Relaxed structures from a DFT study of atomic Co adsorbed on Si-terminated CoSi2(111)

They can include metastable forms and reference structures, such as a clean host or a free molecule. Learned potentials proposed many of the starting structures, and made any amorphous part.

A slab (Co37Si72, net moment 0.9 μB), relaxed in rev-vdW-DF2 with the first 54 atoms held:
109
Lattice="11.3475 0 0 -5.6737 9.8272 0 0 0 25" pbc="T T F"
Si 0 2.184 6
Si 3.783 2.184 6
Si 7.565 2.184 6
Si -1.891 5.46 6
Si 1.891 5.46 6
Si 5.674 5.46 6
Si -3.782 8.735 6
Si 0 8.735 6
Si 3.783 8.735 6
Co 1.891 1.092 6.772
Co 5.674 1.092 6.772
Co 9.456 1.092 6.772
Co 0 4.368 6.772
Co 3.783 4.368 6.772
Co 7.565 4.368 6.772
Co -1.891 7.643 6.772
Co 1.891 7.643 6.772
Co 5.674 7.643 6.772
Si 0 0 7.544
Si 3.783 0 7.544
Si 7.565 0 7.544
Si -1.891 3.276 7.544
Si 1.891 3.276 7.544
Si 5.674 3.276 7.544
Si -3.783 6.552 7.544
Si 0 6.552 7.544
Si 3.783 6.552 7.544
Si 1.891 1.092 9.088
Si 5.674 1.092 9.088
Si 9.456 1.092 9.088
Si 0 4.368 9.088
Si 3.783 4.368 9.088
Si 7.565 4.368 9.088
Si -1.891 7.643 9.088
Si 1.891 7.643 9.088
Si 5.674 7.643 9.088
Co 0 0 9.861
Co 3.783 0 9.861
Co 7.565 0 9.861
Co -1.891 3.276 9.861
Co 1.891 3.276 9.861
Co 5.674 3.276 9.861
Co -3.783 6.552 9.861
Co 0 6.552 9.861
Co 3.783 6.552 9.861
Si 0 2.184 10.633
Si 3.783 2.184 10.633
Si 7.565 2.184 10.633
Si -1.891 5.46 10.633
Si 1.891 5.46 10.633
Si 5.674 5.46 10.633
Si -3.782 8.735 10.633
Si 0 8.735 10.633
Si 3.783 8.735 10.633
Si -1.863 3.259 12.183
Si 1.923 3.259 12.183
Si 5.704 3.259 12.196
Si -3.753 6.533 12.196
Si 0.031 6.532 12.193
Si 3.813 6.534 12.196
Si -5.644 9.807 12.183
Si -1.863 9.811 12.194
Si 1.924 9.81 12.193
Co 0.027 2.168 12.927
Co 3.804 2.174 12.942
Co 7.599 2.174 12.944
Co -1.866 5.435 12.944
Co 1.919 5.435 12.943
Co 5.701 5.444 12.949
Co -3.763 8.722 12.942
Co 0.025 8.72 12.928
Co 3.818 8.723 12.943
Si 1.933 1.068 13.73
Si 5.697 1.084 13.708
Si 9.461 1.068 13.73
Si 0.023 4.375 13.73
Si 3.806 4.355 13.728
Si 7.587 4.355 13.731
Si -1.873 7.627 13.708
Si 1.917 7.628 13.707
Si 5.696 7.629 13.728
Si 0.024 2.17 15.121
Si 0.028 8.719 15.243
Si 3.793 2.16 15.262
Si 7.609 2.16 15.264
Si -1.849 5.433 15.264
Si 1.905 5.434 15.264
Si 5.703 5.443 15.27
Si -3.757 8.738 15.262
Si 3.812 8.736 15.264
Co 5.7 1.087 16.003
Co 3.799 4.344 16.041
Co 7.605 4.345 16.045
Co -1.874 7.623 16.003
Co 1.927 7.623 16.002
Co 5.703 7.641 16.041
Co 1.908 1.083 16.057
Co 9.491 1.078 16.055
Co 0.029 4.344 16.055
Si 5.698 3.266 16.687
Si -3.762 6.536 16.687
Si 3.807 6.537 16.683
Si 0.024 6.554 16.67
Si -1.857 9.807 16.667
Si 1.901 9.805 16.67
Si 1.968 3.297 16.863
Si 9.428 3.292 16.861
Si 5.694 9.75 16.864
Co 0.023 2.171 17.301

A slab (Co37Si72, net moment 2.1 μB), relaxed in rev-vdW-DF2 with the first 54 atoms held:
109
Lattice="11.3475 0 0 -5.6737 9.8272 0 0 0 25" pbc="T T F"
Si 0 2.184 6
Si 3.783 2.184 6
Si 7.565 2.184 6
Si -1.891 5.46 6
Si 1.891 5.46 6
Si 5.674 5.46 6
Si -3.782 8.735 6
Si 0 8.735 6
Si 3.783 8.735 6
Co 1.891 1.092 6.772
Co 5.674 1.092 6.772
Co 9.456 1.092 6.772
Co 0 4.368 6.772
Co 3.783 4.368 6.772
Co 7.565 4.368 6.772
Co -1.891 7.643 6.772
Co 1.891 7.643 6.772
Co 5.674 7.643 6.772
Si 0 0 7.544
Si 3.783 0 7.544
Si 7.565 0 7.544
Si -1.891 3.276 7.544
Si 1.891 3.276 7.544
Si 5.674 3.276 7.544
Si -3.783 6.552 7.544
Si 0 6.552 7.544
Si 3.783 6.552 7.544
Si 1.891 1.092 9.088
Si 5.674 1.092 9.088
Si 9.456 1.092 9.088
Si 0 4.368 9.088
Si 3.783 4.368 9.088
Si 7.565 4.368 9.088
Si -1.891 7.643 9.088
Si 1.891 7.643 9.088
Si 5.674 7.643 9.088
Co 0 0 9.861
Co 3.783 0 9.861
Co 7.565 0 9.861
Co -1.891 3.276 9.861
Co 1.891 3.276 9.861
Co 5.674 3.276 9.861
Co -3.783 6.552 9.861
Co 0 6.552 9.861
Co 3.783 6.552 9.861
Si 0 2.184 10.633
Si 3.783 2.184 10.633
Si 7.565 2.184 10.633
Si -1.891 5.46 10.633
Si 1.891 5.46 10.633
Si 5.674 5.46 10.633
Si -3.782 8.735 10.633
Si 0 8.735 10.633
Si 3.783 8.735 10.633
Si -1.849 3.263 12.194
Si 1.913 3.264 12.194
Si 5.706 3.261 12.184
Si -3.753 6.535 12.195
Si 0.033 6.522 12.194
Si 3.816 6.535 12.195
Si -5.642 9.807 12.195
Si -1.862 9.808 12.184
Si 1.926 9.808 12.186
Co 0.029 2.164 12.949
Co 3.797 2.176 12.926
Co 7.609 2.176 12.924
Co -1.866 5.445 12.946
Co 1.923 5.445 12.949
Co 5.701 5.44 12.948
Co -3.751 8.722 12.948
Co 0.029 8.701 12.924
Co 3.808 8.721 12.948
Si 5.699 1.078 13.631
Si 1.917 1.077 13.727
Si 9.479 1.077 13.725
Si 0.023 4.354 13.721
Si 3.808 4.353 13.727
Si 7.587 4.354 13.724
Si -1.868 7.631 13.724
Si 1.915 7.632 13.725
Si 5.698 7.63 13.715
Si 3.799 2.173 15.232
Si 7.597 2.171 15.23
Si 0.026 8.712 15.23
Si 0.026 2.154 15.27
Si 5.699 5.443 15.268
Si -1.877 5.45 15.267
Si 1.929 5.45 15.27
Si -3.757 8.72 15.268
Si 3.807 8.72 15.268
Co 5.696 1.078 15.902
Co 1.937 1.075 16.042
Co 9.459 1.075 16.039
Co 3.819 4.335 16.042
Co 7.578 4.335 16.038
Co 0.024 4.352 16.019
Co -1.858 7.646 16.038
Co 1.906 7.647 16.039
Co 5.698 7.628 16.015
Si -1.864 3.269 16.69
Si 1.901 3.269 16.697
Si -3.756 6.535 16.697
Si 0.019 6.529 16.69
Si 3.795 6.535 16.699
Si -5.654 9.823 16.699
Si 5.695 3.256 16.796
Si -1.864 9.816 16.796
Si 1.903 9.819 16.793
Co 5.695 1.078 18.031
